Relaxed structures: P6/mmm TaB2(10-11) on F-43m ZnTe(110)

4 cells of TaB2(10-11) on 2 of ZnTe(110), with [1-210] along [001]; the film is strained by +1.2% and −1.3% in the plane and +0.3% along its normal. The learned potential PET-MAD placed the film on the substrate, for up to three pairs of terminations. DFT then relaxed up to 6 Å on each side of the interface, with the rest of the substrate held and the rest of the film rigid, and the same atoms of each slab alone.

The interface (48 B, 24 Ta, 18 Te and 18 Zn atoms), relaxed in r2SCAN+rVV10:
108
Lattice="0 6.0853 0 -8.606 0 0 0 0 44.8" pbc="T T F"
Te -6.458 4.4 7.114
Te -2.155 4.4 7.114
Zn -4.308 5.62 7.843
Zn -0.005 5.62 7.843
Zn -6.456 3.059 9.375
Zn -2.153 3.059 9.375
Te -4.306 1.528 9.48
Te -0.003 1.528 9.48
Te -6.454 4.547 11.583
Te -2.151 4.547 11.583
Zn -4.302 6.075 11.627
Zn 0.001 6.075 11.627
Te -4.303 1.521 13.75
Te 0 1.521 13.75
Zn -6.455 3.043 13.75
Zn -2.151 3.043 13.75
Zn -4.303 0 15.901
Zn 0 0 15.901
Te -6.455 4.564 15.901
Te -2.151 4.564 15.901
Te -4.303 1.521 18.052
Te 0 1.521 18.052
Zn -6.455 3.043 18.052
Zn -2.151 3.043 18.052
Te -2.166 4.633 20.135
Te -6.405 4.552 20.197
Zn -8.56 6.042 20.181
Zn -4.316 0.079 20.27
Zn -2.108 3.025 22.144
Te -0.001 1.527 22.287
Zn -6.426 2.963 22.316
Te -4.224 1.528 22.489
Te -6.539 4.704 24.239
Te -1.943 4.44 24.436
Zn -4.221 5.841 24.518
Zn -8.59 0.379 24.649
B -8.492 1.376 26.602
B -4.258 2.942 26.743
B -4.24 5.976 26.717
B -8.53 4.442 26.849
B -3.619 1.425 27.024
Ta -6.064 1.41 27.13
B -7.925 2.908 27.079
Ta -1.797 2.97 27.06
Ta -6.104 4.421 27.086
Ta -1.776 5.949 27.086
B -7.907 5.955 27.236
B -3.655 4.451 27.259
B -2.481 1.405 28.739
B -6.8 2.915 28.759
B -2.495 4.444 28.755
B -6.789 5.965 28.767
Ta -0.054 1.392 29.058
Ta -4.338 2.93 29.135
Ta -4.336 5.963 29.109
Ta -0.043 4.437 29.163
B -6.202 1.402 29.433
B -1.901 2.921 29.432
B -1.907 5.968 29.436
B -6.219 4.439 29.455
B -5.038 1.398 30.834
B -0.735 2.913 30.833
B -5.036 4.449 30.831
B -0.732 5.971 30.828
Ta -2.612 1.401 31.195
Ta -6.91 2.912 31.195
Ta -2.595 4.442 31.183
Ta -6.907 5.97 31.191
B -0.168 1.4 31.533
B -4.471 2.921 31.533
B -0.168 4.443 31.533
B -4.471 5.964 31.533
B -7.645 1.4 32.923
B -3.342 2.921 32.923
B -7.645 4.442 32.923
B -3.342 5.964 32.923
Ta -5.217 1.399 33.269
Ta -0.914 2.92 33.269
Ta -5.217 4.442 33.269
Ta -0.914 5.963 33.269
B -2.784 1.4 33.615
B -7.087 2.921 33.615
B -2.784 4.443 33.615
B -7.087 5.964 33.615
B -1.628 1.4 35.002
B -5.931 2.921 35.002
B -1.628 4.443 35.002
B -5.931 5.964 35.002
Ta -7.802 1.399 35.336
Ta -3.499 2.92 35.336
Ta -7.802 4.441 35.336
Ta -3.499 5.963 35.336
B -5.338 1.401 35.682
B -1.035 2.922 35.682
B -5.338 4.443 35.682
B -1.035 5.965 35.682
Ta -1.777 1.4 37.323
Ta -6.08 2.922 37.323
Ta -1.777 4.443 37.323
Ta -6.08 5.964 37.323
B -4.221 1.401 37.375
B -8.524 2.922 37.375
B -4.221 4.444 37.375
B -8.524 5.965 37.375
B -7.872 1.4 37.732
B -3.569 2.922 37.732
B -7.872 4.443 37.732
B -3.569 5.964 37.732

The strained slab of P6/mmm TaB2(10-11) alone (48 B and 24 Ta atoms), relaxed in r2SCAN+rVV10:
72
Lattice="0 6.0853 0 -8.606 0 0 0 0 25.6" pbc="T T F"
B -8.584 1.405 7.285
B -4.279 2.926 7.286
B -8.582 4.447 7.286
B -4.279 5.969 7.286
B -3.632 1.404 7.595
B -7.936 2.926 7.59
B -3.634 4.447 7.586
B -7.936 5.969 7.59
Ta -6.092 1.404 7.706
Ta -1.788 2.927 7.705
Ta -6.091 4.447 7.706
Ta -1.788 5.968 7.706
B -2.519 1.404 9.342
B -6.821 2.926 9.344
B -2.518 4.447 9.344
B -6.821 5.969 9.344
Ta -0.05 1.404 9.7
Ta -4.352 2.925 9.7
Ta -0.05 4.447 9.7
Ta -4.353 5.969 9.7
B -6.22 1.404 10.017
B -1.916 2.925 10.016
B -6.219 4.447 10.016
B -1.916 5.969 10.016
B -5.05 1.404 11.405
B -0.747 2.926 11.404
B -5.051 4.447 11.405
B -0.747 5.969 11.404
Ta -2.61 1.404 11.767
Ta -6.913 2.926 11.768
Ta -2.609 4.447 11.767
Ta -6.913 5.968 11.768
B -0.18 1.404 12.108
B -4.483 2.926 12.108
B -0.18 4.447 12.108
B -4.483 5.968 12.108
B -7.656 1.404 13.498
B -3.353 2.926 13.498
B -7.656 4.447 13.498
B -3.353 5.968 13.498
Ta -5.228 1.404 13.843
Ta -0.925 2.925 13.843
Ta -5.228 4.446 13.843
Ta -0.925 5.968 13.843
B -2.795 1.405 14.19
B -7.098 2.926 14.19
B -2.795 4.447 14.19
B -7.098 5.969 14.19
B -1.64 1.405 15.576
B -5.943 2.926 15.576
B -1.64 4.447 15.576
B -5.943 5.969 15.576
Ta -7.813 1.403 15.911
Ta -3.51 2.925 15.911
Ta -7.813 4.446 15.911
Ta -3.51 5.967 15.911
B -5.349 1.405 16.257
B -1.046 2.927 16.257
B -5.349 4.448 16.257
B -1.046 5.969 16.257
Ta -1.788 1.405 17.898
Ta -6.091 2.926 17.898
Ta -1.788 4.448 17.898
Ta -6.091 5.969 17.898
B -4.232 1.406 17.95
B -8.535 2.927 17.95
B -4.232 4.448 17.95
B -8.535 5.97 17.95
B -7.884 1.405 18.307
B -3.581 2.926 18.307
B -7.884 4.448 18.307
B -3.581 5.969 18.307
